Relaxed crystal structures

La2Hf2O7 (Fd-3m), relaxed in PBEsol:
{"group": "Fd-3m", "origin": 2, "cell": {"a": 10.709}, "sites": [["La", "16c", 0, 0, 0], ["Hf", "16d", 0.5, 0.5, 0.5], ["O", "8a", 0.125, 0.125, 0.125], ["O", "48f", 0.4187, 0.125, 0.125]]}

Hf3ZrO8 (I-42m), relaxed in r2SCAN:
{"group": "I-42m", "cell": {"a": 5.067, "c": 10.418}, "sites": [["Hf", "2a", 0, 0, 0], ["Hf", "4d", 0, 0.5, 0.25], ["Zr", "2b", 0, 0, 0.5], ["O", "8i", 0.2502, 0.2502, 0.1522], ["O", "8i", 0.2513, 0.2513, 0.4015]]}
